Relaxed structures: P63/mmc WSe2(0001) on P63mc ZnO(0001)A

4 cells of WSe2(0001) on 4 of ZnO(0001)A, with [2-1-10] along [11-20]; the film is strained by −2.0% and −2.0% in the plane and +1.4% along its normal. The learned potential PET-MAD placed the film on the substrate, for up to three pairs of terminations. DFT then relaxed up to 6 Å on each side of the interface, with the rest of the substrate held and the rest of the film rigid, and the same atoms of each slab alone.

The strained slab of P63/mmc WSe2(0001) alone (32 Se and 16 W atoms), relaxed in r2SCAN+rVV10:
48
Lattice="6.4641 0 0 -3.232 5.5981 0 0 0 38.4" pbc="T T F"
Se 0.008 1.885 7.489
Se 3.241 1.885 7.489
Se -1.607 4.683 7.489
Se 1.624 4.684 7.49
W 1.625 0.952 9.178
W 4.857 0.952 9.179
W 0.009 3.751 9.179
W 3.241 3.751 9.179
Se 0.009 1.885 10.867
Se 3.241 1.885 10.867
Se -1.607 4.684 10.867
Se 1.625 4.684 10.867
Se 0.013 0.024 14.153
Se 3.245 0.024 14.153
Se -1.603 2.823 14.153
Se 1.629 2.823 14.153
W 1.629 0.957 15.843
W 4.861 0.957 15.843
W 0.013 3.756 15.843
W 3.245 3.756 15.843
Se 0.013 0.024 17.532
Se 3.245 0.024 17.532
Se -1.603 2.823 17.532
Se 1.629 2.823 17.532
Se 1.629 0.957 20.786
Se 4.861 0.957 20.786
Se 0.013 3.756 20.786
Se 3.245 3.756 20.786
W 0.013 0.024 22.475
W 3.245 0.024 22.475
W -1.603 2.823 22.475
W 1.629 2.823 22.475
Se 1.629 0.957 24.165
Se 4.861 0.957 24.165
Se 0.013 3.756 24.165
Se 3.245 3.756 24.165
Se 0.012 0.011 27.482
Se 3.244 0.011 27.482
Se -1.604 2.81 27.482
Se 1.628 2.81 27.482
W 1.629 0.945 29.168
W 4.861 0.945 29.168
W 0.012 3.744 29.168
W 3.245 3.744 29.168
Se 0.016 0.012 30.857
Se 3.248 0.012 30.857
Se -1.6 2.811 30.857
Se 1.632 2.811 30.857

The interface (36 O, 32 Se, 16 W and 36 Zn atoms), relaxed in r2SCAN+rVV10:
120
Lattice="6.4641 0 0 -3.232 5.5981 0 0 0 61.44" pbc="T T F"
O 1.612 0.902 6.769
O -0.032 3.749 6.775
O 3.259 3.75 6.773
Zn 2.99 2.005 7.348
Zn 1.613 4.393 7.341
Zn -1.618 4.667 7.279
Zn 0.236 2.005 7.351
O -0.012 1.861 9.291
O 3.242 1.861 9.287
O -1.617 4.666 9.328
O 1.615 4.678 9.284
Zn 1.615 0.912 9.927
Zn 4.846 0.931 9.93
Zn -0.019 3.743 9.925
Zn 3.249 3.742 9.925
O 1.616 0.933 11.896
O 4.848 0.933 11.896
O 0 3.732 11.896
O 3.232 3.732 11.896
Zn 0 1.866 12.522
Zn 3.232 1.866 12.522
Zn -1.616 4.665 12.522
Zn 1.616 4.665 12.522
O 0 1.866 14.497
O 3.232 1.866 14.497
O -1.616 4.665 14.497
O 1.616 4.665 14.497
Zn 1.616 0.933 15.123
Zn 4.848 0.933 15.123
Zn 0 3.732 15.123
Zn 3.232 3.732 15.123
O 1.616 0.933 17.098
O 4.848 0.933 17.098
O 0 3.732 17.098
O 3.232 3.732 17.098
Zn 0 1.866 17.724
Zn 3.232 1.866 17.724
Zn -1.616 4.665 17.724
Zn 1.616 4.665 17.724
O 0 1.866 19.699
O 3.232 1.866 19.699
O -1.616 4.665 19.699
O 1.616 4.665 19.699
Zn 1.616 0.933 20.325
Zn 4.848 0.933 20.325
Zn 0 3.732 20.325
Zn 3.232 3.732 20.325
O 1.616 0.933 22.3
O 4.848 0.933 22.3
O 0 3.732 22.3
O 3.232 3.732 22.3
Zn 0 1.866 22.925
Zn 3.232 1.866 22.925
Zn -1.616 4.665 22.925
Zn 1.616 4.665 22.925
O 0.048 1.839 24.904
O 3.184 1.839 24.904
O -1.616 4.722 24.904
O 1.616 4.666 24.867
Zn 4.848 0.957 25.442
Zn -0.02 3.721 25.441
Zn 3.252 3.721 25.441
Zn 1.616 0.934 25.753
O 4.848 0.904 27.39
O 0.026 3.749 27.39
O 3.205 3.749 27.389
Zn 1.616 4.667 27.723
O 1.616 0.935 27.829
Zn -0.135 1.946 28.254
Zn 3.367 1.946 28.254
Zn -1.616 4.511 28.254
O -1.617 2.801 29.278
Se 1.616 4.674 31.324
Se 0.02 1.863 31.358
Se 3.212 1.863 31.358
Se -1.616 4.696 31.358
W 4.848 0.943 33.026
W -0.001 3.739 33.026
W 3.233 3.74 33.026
W 1.616 0.942 33.071
Se -0.012 1.881 34.732
Se 3.244 1.881 34.732
Se -1.616 4.66 34.731
Se 1.616 4.674 34.716
Se 0.009 0.005 38.116
Se 3.24 0.005 38.116
Se -1.608 2.804 38.116
Se 1.624 2.804 38.116
W 1.625 0.938 39.805
W 4.856 0.938 39.805
W 0.008 3.737 39.805
W 3.24 3.737 39.805
Se 0.009 0.005 41.495
Se 3.24 0.005 41.495
Se -1.608 2.804 41.495
Se 1.624 2.804 41.495
Se 1.625 0.938 44.748
Se 4.856 0.938 44.748
Se 0.008 3.737 44.748
Se 3.24 3.737 44.748
W 0.009 0.005 46.438
W 3.24 0.005 46.438
W -1.608 2.804 46.438
W 1.624 2.804 46.438
Se 1.625 0.938 48.127
Se 4.856 0.938 48.127
Se 0.008 3.737 48.127
Se 3.24 3.737 48.127
Se -1.608 2.791 51.444
Se 1.624 2.791 51.444
Se -3.224 5.59 51.444
Se 0.008 5.59 51.444
W 1.624 0.926 53.13
W 4.856 0.926 53.13
W 0.008 3.725 53.13
W 3.24 3.725 53.13
Se -1.605 2.792 54.82
Se 1.627 2.792 54.82
Se -3.221 5.591 54.82
Se 0.011 5.591 54.82
